Relaxed crystal structures

Cu2MnVS4 (P-42m), relaxed in r2SCAN:
{"group": "P-42m", "cell": {"a": 5.423, "c": 5.612}, "sites": [["V", "1a", 0, 0, 0], ["Mn", "1c", 0, 0, 0.5], ["Cu", "2e", 0.5, 0, 0], ["S", "4n", 0.2405, 0.2405, 0.2268]]}

Cu2FeTiS4 (P-42m), relaxed in r2SCAN:
{"group": "P-42m", "cell": {"a": 5.452, "c": 5.475}, "sites": [["Ti", "1a", 0, 0, 0], ["Fe", "1c", 0, 0, 0.5], ["Cu", "2e", 0.5, 0, 0], ["S", "4n", 0.2425, 0.2425, 0.2413]]}

Cu2FeHfS4 (Pc), relaxed in r2SCAN:
{"group": "Pc", "cell": {"a": 12.5, "b": 3.739, "c": 6.464, "beta": 90.14}, "sites": [["Cu", "2a", 0, 0.2162, 0], ["Cu", "2a", 0.1469, 0.2173, 0.6663], ["Fe", "2a", 0.8748, 0.2711, 0.3304], ["Hf", "2a", 0.4416, 0.2502, 0.9987], ["S", "2a", 0.0704, 0.2773, 0.3308], ["S", "2a", 0.3253, 0.2485, 0.6644], ["S", "2a", 0.5512, 0.2499, 0.3323], ["S", "2a", 0.8144, 0.236, 0.9957]]}

Cu2FeTiS4 (P-4m2), relaxed in r2SCAN:
{"group": "P-4m2", "cell": {"a": 3.778, "c": 10.462}, "sites": [["Fe", "1a", 0, 0, 0], ["Ti", "1d", 0, 0, 0.5], ["Cu", "2f", 0.5, 0.5, 0.2429], ["S", "2g", 0, 0.5, 0.1211], ["S", "2g", 0, 0.5, 0.632]]}

Cu2FeHfS4 (P-4m2), relaxed in r2SCAN:
{"group": "P-4m2", "cell": {"a": 3.838, "c": 10.556}, "sites": [["Fe", "1a", 0, 0, 0], ["Hf", "1d", 0, 0, 0.5], ["Cu", "2f", 0.5, 0.5, 0.2328], ["S", "2g", 0, 0.5, 0.1206], ["S", "2g", 0, 0.5, 0.6392]]}

Cu2FeTiS4 (P-4m2), relaxed in HSE06:
{"group": "P-4m2", "cell": {"a": 3.838, "c": 10.495}, "sites": [["Fe", "1a", 0, 0, 0], ["Ti", "1d", 0, 0, 0.5], ["Cu", "2f", 0.5, 0.5, 0.2426], ["S", "2g", 0, 0.5, 0.1259], ["S", "2g", 0, 0.5, 0.6255]]}
